Relaxed surfaces of CsRbSi4O9 (P63)

Miller indices refer to the conventional cell with roughly a = 6.8 Å, c = 9.6 Å. A slab's termination, or an adsorbate's site, needn't be the most stable one. Unless it was free, the lattice is the bulk crystal's, which may come from another functional.

A (10-11) slab (6 Cs, 54 O, 6 Rb and 24 Si atoms), relaxed in r2SCAN with the first 49 atoms held:
90
Lattice="6.8337 0 0 3.4168 11.2658 0 0 0 33.0753" pbc="T T F"
O 2.017 4.805 12.402
O 4.375 0.669 12.533
Cs 6.834 2.516 12.65
O 4.601 4.609 12.719
O 1.983 0.237 13.234
O 7.269 8.285 13.226
O 2.981 2.574 13.353
Si 3.172 4.157 13.419
Cs 3.417 7.631 13.489
Si 3.417 0.963 14.01
Rb 6.834 5.599 14.553
Si 7.078 9.053 14.612
O 7.309 10.631 14.646
O 4.851 1.665 14.825
O 2.942 4.894 14.814
O 5.649 8.631 15.329
Rb 3.417 10.714 15.393
O 2.418 1.269 15.467
O 8.233 8.435 15.647
O 7.049 2.773 15.693
Si 5.428 2.55 16.022
O 4.416 6.481 16.148
O 4.85 4.022 16.226
Si 1.65 2.327 16.382
Si 3.417 5.042 16.528
Si 5.183 7.774 16.684
O 1.983 6.085 16.789
O 2.458 3.59 16.927
Si 8.24 7.551 17.045
O 5.434 1.696 17.438
O 6.618 7.357 17.392
O 4.375 8.826 17.569
Cs 6.834 10.673 17.686
O 1.184 1.5 17.755
O 3.852 5.176 18.262
O 8.817 8.394 18.269
O 9.815 10.73 18.389
Si 6.589 1.048 18.454
Cs 6.834 4.522 18.525
Si 3.417 9.12 19.046
Rb 3.417 2.49 19.589
Si 3.661 5.944 19.648
O 3.892 7.522 19.682
O 6.359 1.785 19.85
O 4.851 9.822 19.861
O 2.233 5.522 20.365
Rb 6.834 7.605 20.428
O 9.252 9.425 20.503
O 4.816 5.326 20.682
O 0.551 1.558 8.439
O 3.721 10.266 8.528
Rb 2.452 7.986 8.599
Si 0.251 0.329 9.403
Rb 3.242 2.48 9.367
O 1.527 4.776 9.718
O 5.651 0.444 10.253
O 5.749 4.437 10.365
O 1.397 0.33 10.628
O 3.567 6.038 10.735
Si 1.968 5.646 10.957
O 8.081 7.116 11.084
O 7.804 9.54 11.085
Si 5.008 5.462 11.303
Si 6.846 8.204 11.645
Si 8.578 10.887 11.586
O 5.435 9.205 11.692
O 5.801 6.809 11.758
Si 4.812 10.679 11.971
O 3.187 10.446 12.34
O 7.04 10.961 20.787
Si 5.425 10.651 21.113
O 1.058 3.263 21.325
O 1.382 0.863 21.437
Si 6.803 1.863 21.415
Si 8.493 10.473 21.458
Si 1.852 4.609 21.709
O 5.846 0.546 22.003
O 5.578 2.988 21.993
Si 4.853 4.437 22.084
O 3.265 4.128 22.382
O 5.44 9.704 22.439
O 7.883 5.632 22.641
O 8.044 9.643 22.8
O 5.389 5.34 23.3
O 6.529 7.634 23.517
Si 6.606 9.274 23.561
Si 6.821 6.028 23.928
Cs 3.365 7.852 23.97
Cs 3.711 1.41 24.289
O 6.419 10 24.919

A (12-30) slab (10 Cs, 90 O, 10 Rb and 40 Si atoms), relaxed in r2SCAN with the first 54 atoms held:
150
Lattice="9.5861 0 0 0 18.0803 0 0 0 27.5643" pbc="T T F"
O 5.811 7.048 11.774
O 8.553 7.002 11.782
O 7.21 9.325 11.929
Cs 5.393 16.789 11.918
Rb 9.016 16.789 11.918
O 7.21 3.722 12.159
Si 7.193 7.7 12.236
Si 2.4 5.512 12.408
O 5.811 11.453 12.502
O 8.553 11.469 12.458
Si 2.4 15.102 12.492
Si 4.786 12.914 12.664
Si 9.579 12.914 12.664
Si 7.193 10.727 12.836
O 1.018 14.376 12.826
Si 7.193 2.236 12.92
O 3.76 14.36 12.869
Si 2.4 0.049 13.092
O 2.417 4.027 13.168
Cs 0.6 9.04 13.409
Rb 4.223 9.04 13.409
O 2.417 16.504 13.398
O 3.76 0.747 13.546
O 1.018 0.701 13.554
O 5.811 2.163 13.716
O 2.417 6.59 13.662
O 8.553 2.192 13.751
O 1.018 12.043 13.849
O 3.76 12.013 13.813
O 7.21 7.616 13.903
O 5.811 13.505 14.011
O 8.553 13.459 14.019
Cs 5.393 5.166 14.155
Rb 9.016 5.166 14.155
O 7.21 15.782 14.166
O 7.21 10.179 14.396
Si 7.193 14.157 14.472
Si 2.4 11.97 14.644
Si 2.4 3.479 14.729
O 5.811 17.91 14.738
O 8.553 17.926 14.695
Si 4.786 1.291 14.901
Si 9.579 1.291 14.901
O 3.76 2.737 15.106
O 1.018 2.753 15.063
Si 7.193 17.184 15.073
Si 7.193 8.694 15.157
Si 2.4 6.506 15.329
O 2.417 10.484 15.405
O 2.417 4.881 15.635
Cs 0.6 15.497 15.646
Rb 4.223 15.497 15.646
O 1.018 7.158 15.79
O 3.76 7.204 15.782
Cs 3.394 10.937 6.885
O 9.477 17.702 7.147
Cs 8.556 14.97 7.449
Cs 1.257 3.235 7.831
O 5.896 16.346 7.818
O 2.495 9.113 8.534
Si 0.334 17.863 8.622
Si 5.202 17.386 8.698
O 3.671 3.662 8.977
O 1.718 0.517 9.105
O 2.423 5.758 9.143
O 2.361 12.166 9.111
Rb 4.266 14.095 9.104
O 4.805 6.419 9.181
O 3.758 17.149 9.269
O 5.973 0.517 9.41
O 0.141 7.103 9.429
O 7.236 12.78 9.356
Rb 9.317 10.676 9.461
O 0.813 16.488 9.465
O 8.632 0.328 9.589
O 7.448 2.719 9.64
Si 3.984 5.035 9.695
O 7.109 7.611 9.667
Si 7.37 1.172 10.038
O 8.09 5.114 9.999
Si 3.005 9.086 10.005
Si 1.551 6.614 10.125
Si 8.366 6.674 10.141
Si 5.507 7.465 10.134
Si 2.236 17.182 10.103
O 4.664 8.836 10.193
O 5.536 4.447 10.368
Si 7.012 4.018 10.543
Si 2.433 11.925 10.692
Si 7.218 13.318 10.812
O 2.295 7.848 10.863
O 2.572 10.281 11.014
O 2.584 15.709 10.956
Rb 3.943 2.269 11.197
O 3.813 12.503 11.296
O 2.38 0.071 11.443
O 3.629 5.436 11.395
O 1.017 12.331 11.373
O 1.096 5.714 11.475
O 5.884 13.84 11.489
O 8.538 13.822 11.52
O 7.172 1.116 11.658
O 2.379 13.09 15.906
O 3.745 0.384 16.044
O 1.091 0.366 16.075
O 5.889 8.492 16.089
O 7.173 14.135 16.121
O 5.81 1.875 16.192
O 8.422 8.77 16.17
O 8.606 1.703 16.268
Rb 8.736 11.937 16.368
O 7.365 3.925 16.55
O 7.377 16.577 16.608
O 7.088 6.358 16.702
Si 2.425 0.887 16.752
Si 7.226 2.281 16.873
Si 2.219 10.188 17.021
O 0.743 9.759 17.196
O 9.457 5.37 17.371
Si 0.714 6.741 17.43
Si 3.573 7.532 17.423
Si 6.344 7.592 17.439
Si 2.577 13.034 17.526
Si 7.029 15.105 17.462
Si 7.798 5.12 17.559
O 3.297 9.092 17.565
O 2.316 6.595 17.897
Si 8.777 9.171 17.87
O 2.655 11.486 17.924
O 3.839 13.878 17.975
Rb 4.524 3.53 18.103
O 4.934 7.103 18.136
O 5.606 15.799 18.099
O 2.442 1.425 18.209
O 1.18 13.689 18.154
O 8.551 15.137 18.296
O 0.012 7.787 18.383
O 7.216 8.448 18.421
Rb 9.059 0.111 18.46
O 7.154 2.04 18.453
O 6.511 13.689 18.459
O 8.464 10.544 18.587
Si 5.127 14.424 18.943
Si 0.409 14.9 18.866
O 7.288 5.093 19.03
Cs 6.05 10.971 19.734
O 1.103 15.94 19.747
Cs 3.763 17.316 20.115
O 4.684 14.584 20.417
Cs 8.187 3.269 20.679

A (11-23) slab (10 Cs, 90 O, 10 Rb and 40 Si atoms), relaxed in r2SCAN with the first 95 atoms held:
150
Lattice="11.8363 0 0 5.9182 14.0345 0 0 0 32.2158" pbc="T T F"
O 4.513 9.421 12.473
O 12.938 13.407 12.499
Si 5.918 0.773 12.594
O 4.839 2.203 12.66
O 13.217 6.189 12.687
O 3.013 4.06 12.839
O 6.998 9.009 12.858
Cs 1.973 1.188 13.037
O 7.323 1.792 13.045
Si 4.616 3.707 13.145
O 12.317 10.851 13.05
O 6.197 12.659 13.199
Rb 7.891 6.158 13.349
Si 10.958 3.444 13.391
O 9.304 3.451 13.408
Si 15.574 10.504 13.352
O 12.162 8.291 13.53
Si 11.836 6.543 13.76
O 11.557 4.795 13.99
Si 12.715 9.656 14.145
Si 8.099 2.596 14.185
Cs 3.945 6.957 14.204
O 14.368 9.672 14.153
O 5.593 0.426 14.322
Si 7.22 9.392 14.391
O 11.355 2.272 14.511
O 16.373 11.264 14.503
Rb 9.864 11.927 14.516
O 4.816 4.046 14.69
O 8.823 9.063 14.722
O 10.432 6.925 14.807
O 7.02 10.912 14.833
Si 5.918 12.312 14.927
O 7.299 3.694 15.021
O 16.675 13.742 14.994
O 8.931 1.564 15.173
O 12.916 6.513 15.192
O 6.399 8.356 15.384
Cs 13.809 12.727 15.371
O 7.323 13.33 15.379
Si 10.534 1.212 15.479
O 12.115 10.163 15.533
Si 5.04 0.949 15.725
O 3.386 0.956 15.742
Rb 1.973 3.662 15.683
Si 9.655 8.008 15.686
O 6.243 5.795 15.863
Si 5.918 4.047 16.094
O 5.639 2.299 16.324
Si 2.181 0.1 16.518
Cs 9.864 4.462 16.538
Si 6.797 7.16 16.479
O 8.45 7.176 16.487
Si 13.139 6.897 16.725
O 5.593 11.965 16.656
O 10.455 8.769 16.837
Rb 15.782 9.432 16.85
O 11.355 13.811 16.845
O 10.734 1.551 17.024
O 4.513 4.429 17.14
O 2.905 6.568 17.056
O 12.938 8.416 17.167
Si 11.836 9.816 17.261
O 10.757 11.246 17.328
O 1.381 1.198 17.354
O 6.998 4.018 17.525
O 8.931 13.103 17.507
O 12.317 5.86 17.718
Cs 7.891 10.231 17.705
O 13.241 10.835 17.713
Si 10.534 12.751 17.813
O 6.197 7.667 17.867
Rb 7.891 1.167 18.017
Si 3.737 5.513 18.019
O 15.222 12.494 18.076
Si 16.876 12.487 18.059
O 12.162 3.299 18.197
Si 11.836 1.551 18.428
O 17.475 13.838 18.658
O 2.532 4.681 18.821
Si 12.715 4.664 18.813
Cs 3.945 1.966 18.872
Si 14.017 11.639 18.852
O 11.511 9.469 18.99
Si 7.22 4.401 19.059
O 4.537 6.273 19.17
Rb 9.864 6.936 19.184
O 5.437 11.315 19.179
O 8.823 4.072 19.39
O 10.734 13.09 19.358
O 10.432 1.934 19.474
O 7.02 5.92 19.5
Si 5.918 7.321 19.595
O 4.839 8.751 19.662
O 13.217 12.737 19.688
Cs 12.415 12.651 8.226
O 0.713 0.736 8.331
O 8.386 12.634 8.747
Rb 3.743 3.241 9.171
O 9.715 12.56 9.446
Si 7.323 13.871 9.372
Rb 11.526 3.061 9.484
O 5.383 5.37 9.613
O 2.596 0.563 10.313
O 13.614 4.56 10.419
O 12.852 11.465 10.516
O 6.365 13.155 10.523
Rb 13.559 8.61 10.899
Si 9.421 13.359 10.883
Si 5.064 6.007 10.985
O 5.763 7.636 11.109
O 6.354 10.64 11.144
O 3.496 6.307 11.392
O 10.714 13.979 11.604
Si 5.903 9.153 11.707
Si 2.29 5.17 11.76
Si 6.768 12.168 11.758
O 8.471 12.383 11.818
O 11.58 3.041 12.023
Si 13.168 11.863 12.006
O 5.455 4.935 12.279
O 14.76 11.5 12.366
O 14.799 10.551 19.759
O 6.427 3.161 19.935
O 12.064 5.094 20.184
Si 4.559 10.28 20.203
Si 9.557 2.944 20.387
O 9.285 9.751 20.396
Si 10.937 9.913 20.446
O 7.074 8.142 20.499
Si 11.859 12.955 20.499
O 8.398 1.947 20.978
O 6.106 0.466 21.062
O 11.424 11.449 21.072
Cs 14.197 7.716 21.239
Si 6.773 2.1 21.257
Si 8.203 8.923 21.435
O 11.425 8.787 21.531
O 10.296 3.773 21.551
O 4.748 10.54 21.717
Si 11.779 4.658 21.851
O 9.108 7.645 21.956
Rb 6.594 12.268 21.963
O 11.197 6.198 22.24
O 6.349 2.72 22.606
Si 10.652 7.697 22.584
O 7.752 9.905 22.562
Cs 7.99 4.97 23.265
O 10.728 8.142 24.073
Cs 9.125 10.041 25.007

A (11-22) slab (8 Cs, 72 O, 8 Rb and 32 Si atoms), relaxed in r2SCAN with the first 58 atoms held:
120
Lattice="11.7725 0 0 0 11.8363 0 0 0 30.2893" pbc="T T F"
Si 10.718 4.616 12.399
O 0.522 4.816 12.531
Si 4.69 0.879 12.598
O 4.7 2.532 12.614
O 3.001 4.513 12.587
Cs 8.294 7.891 12.698
Cs 2.408 9.864 12.698
O 10.461 3.013 12.789
O 6.132 0.279 12.918
O 8.382 1.405 13.296
O 11.7 11.557 13.366
Si 4.015 3.737 13.544
O 9.899 5.437 13.578
O 5.537 7.02 13.753
O 8.055 10.757 13.755
O 3.763 0.481 13.929
Si 9.618 2.181 13.942
O 5.257 4.537 14.146
O 1.916 6.243 14.109
O 7.484 5.593 14.556
O 3.2 2.905 14.718
Rb 11.244 7.891 14.801
Rb 5.358 9.864 14.801
O 1.345 1.079 14.91
O 10.592 1.381 14.92
O 8.961 3.386 14.893
Si 8.944 5.04 14.888
Si 11.703 0 15.128
Si 2.915 1.302 15.087
Si 5.816 5.918 15.128
Si 8.734 10.534 15.182
O 10.311 10.734 15.313
Si 2.706 6.797 15.381
O 2.716 8.45 15.396
O 1.018 10.432 15.369
Cs 6.311 1.973 15.481
Cs 0.424 3.945 15.481
O 8.478 8.931 15.571
O 4.149 6.197 15.7
O 9.716 5.639 16.148
O 6.398 7.323 16.078
Si 2.032 9.655 16.326
O 7.915 11.355 16.36
O 3.554 1.102 16.535
O 6.071 4.839 16.537
O 1.779 6.399 16.711
Si 7.634 8.099 16.725
O 11.705 0.325 16.891
O 3.274 10.455 16.928
O 5.5 11.511 17.338
O 1.217 8.823 17.5
Rb 9.261 1.973 17.584
Rb 3.374 3.945 17.584
O 11.134 6.998 17.692
O 8.608 7.299 17.702
O 6.978 9.304 17.675
Si 6.96 10.958 17.67
Si 0.932 7.22 17.869
Rb 3.324 9.231 8.122
Rb 9.21 8.033 8.276
O 10.65 10.321 8.474
O 1.42 11.101 8.553
O 4.641 7.009 8.707
O 7.216 6.258 8.912
Si 0.202 10.451 9.339
Si 5.991 7.053 9.523
O 6.471 8.66 9.76
Rb 1.862 1.59 10.011
O 0.616 8.935 9.952
O 4.801 10.618 10.02
Rb 7.473 4.106 10.581
O 10.331 7.293 10.664
O 0.018 11.343 10.748
Si 5.925 9.8 10.813
O 10.041 4.854 10.984
O 5.8 6.514 11.118
Si 11.624 8.085 11.129
O 3.922 0.325 11.318
O 7.197 10.68 11.318
O 9.424 11.52 11.841
O 0.956 7.161 11.894
O 3.344 6.917 12.125
O 5.24 8.891 12.052
Si 10.931 10.974 12.08
O 11.078 9.293 12.2
Si 4.921 7.241 12.276
Si 1.953 5.898 12.502
Si 7.86 11.738 12.483
Si 3.775 0.084 17.75
Si 9.653 5.908 17.734
Si 6.686 4.603 18
Si 0.691 0.869 18.189
O 0.609 2.555 18.176
O 8.282 4.893 18.193
O 6.403 2.96 18.342
O 10.705 4.706 18.413
O 2.19 0.29 18.484
Cs 4.478 7.989 18.621
Cs 10.289 9.76 18.774
O 4.46 1.042 19.006
O 7.678 11.584 18.95
O 5.79 5.355 19.141
Si 11.712 3.7 19.182
O 1.546 6.965 19.332
O 11.535 0.509 19.495
Si 5.557 2.135 19.515
O 1.246 4.433 19.786
O 10.846 2.909 20.289
O 4.652 3.268 20.253
O 3.518 5.605 20.299
Si 4.986 4.886 20.543
Si 1.877 5.812 20.536
Si 7.714 0.192 20.615
O 9.183 0.995 20.59
O 6.624 1.5 20.551
Si 10.789 1.3 20.772
Cs 2.462 1.413 21.746
O 5.794 5.142 21.835
O 11.482 1.05 22.132
Cs 8.273 3.886 22.106

A (11-22) slab (8 Cs, 72 O, 8 Rb and 32 Si atoms), relaxed in r2SCAN with the first 58 atoms held:
120
Lattice="11.7725 0 0 0 11.8363 0 0 0 30.2893" pbc="T T F"
Si 10.718 4.616 12.399
O 0.522 4.816 12.531
Si 4.69 0.879 12.598
O 4.7 2.532 12.614
O 3.001 4.513 12.587
Cs 8.294 7.891 12.698
Cs 2.408 9.864 12.698
O 10.461 3.013 12.789
O 6.132 0.279 12.918
O 8.382 1.405 13.296
O 11.7 11.557 13.366
Si 4.015 3.737 13.544
O 9.899 5.437 13.578
O 5.537 7.02 13.753
O 8.055 10.757 13.755
O 3.763 0.481 13.929
Si 9.618 2.181 13.942
O 5.257 4.537 14.146
O 1.916 6.243 14.109
O 7.484 5.593 14.556
O 3.2 2.905 14.718
Rb 11.244 7.891 14.801
Rb 5.358 9.864 14.801
O 1.345 1.079 14.91
O 10.592 1.381 14.92
O 8.961 3.386 14.893
Si 8.944 5.04 14.888
Si 11.703 0 15.128
Si 2.915 1.302 15.087
Si 5.816 5.918 15.128
Si 8.734 10.534 15.182
O 10.311 10.734 15.313
Si 2.706 6.797 15.381
O 2.716 8.45 15.396
O 1.018 10.432 15.369
Cs 6.311 1.973 15.481
Cs 0.424 3.945 15.481
O 8.478 8.931 15.571
O 4.149 6.197 15.7
O 9.716 5.639 16.148
O 6.398 7.323 16.078
Si 2.032 9.655 16.326
O 7.915 11.355 16.36
O 3.554 1.102 16.535
O 6.071 4.839 16.537
O 1.779 6.399 16.711
Si 7.634 8.099 16.725
O 11.705 0.325 16.891
O 3.274 10.455 16.928
O 5.5 11.511 17.338
O 1.217 8.823 17.5
Rb 9.261 1.973 17.584
Rb 3.374 3.945 17.584
O 11.134 6.998 17.692
O 8.608 7.299 17.702
O 6.978 9.304 17.675
Si 6.96 10.958 17.67
Si 0.932 7.22 17.869
Rb 3.315 9.219 8.101
Rb 9.202 7.99 8.268
O 10.642 10.292 8.488
O 1.4 11.092 8.533
O 4.677 7.01 8.71
O 7.215 6.189 8.92
Si 0.199 10.44 9.343
Si 6.022 7.026 9.543
O 6.547 8.613 9.793
Rb 1.893 1.571 9.996
O 0.632 8.933 9.962
O 4.834 10.571 9.961
Rb 7.467 4.058 10.614
O 10.332 7.297 10.665
O 0.017 11.341 10.745
Si 5.943 9.778 10.789
O 10.039 4.857 10.985
O 5.798 6.484 11.127
Si 11.626 8.086 11.132
O 3.922 0.32 11.325
O 7.195 10.677 11.318
O 9.423 11.52 11.841
O 0.953 7.16 11.9
O 5.242 8.88 12.035
O 3.343 6.915 12.123
Si 10.929 10.974 12.08
O 11.077 9.293 12.201
Si 4.921 7.237 12.274
Si 1.953 5.897 12.502
Si 7.854 11.735 12.48
Si 3.775 0.083 17.749
Si 9.653 5.908 17.734
Si 6.686 4.603 17.999
Si 0.691 0.87 18.188
O 0.609 2.555 18.176
O 8.282 4.893 18.194
O 6.403 2.96 18.343
O 10.705 4.707 18.415
O 2.19 0.29 18.484
Cs 4.477 7.983 18.605
Cs 10.291 9.767 18.746
O 4.459 1.041 19.006
O 7.677 11.582 18.953
O 5.79 5.355 19.141
Si 11.715 3.701 19.182
O 1.547 6.966 19.332
O 11.535 0.51 19.495
Si 5.554 2.135 19.514
O 1.251 4.434 19.783
O 10.853 2.91 20.294
O 4.65 3.269 20.253
O 3.52 5.608 20.303
Si 4.988 4.886 20.544
Si 1.879 5.812 20.533
Si 7.715 0.2 20.611
O 9.183 1.003 20.585
O 6.622 1.501 20.552
Si 10.79 1.301 20.772
Cs 2.461 1.406 21.744
O 5.797 5.139 21.835
O 11.478 1.045 22.133
Cs 8.281 3.894 22.107
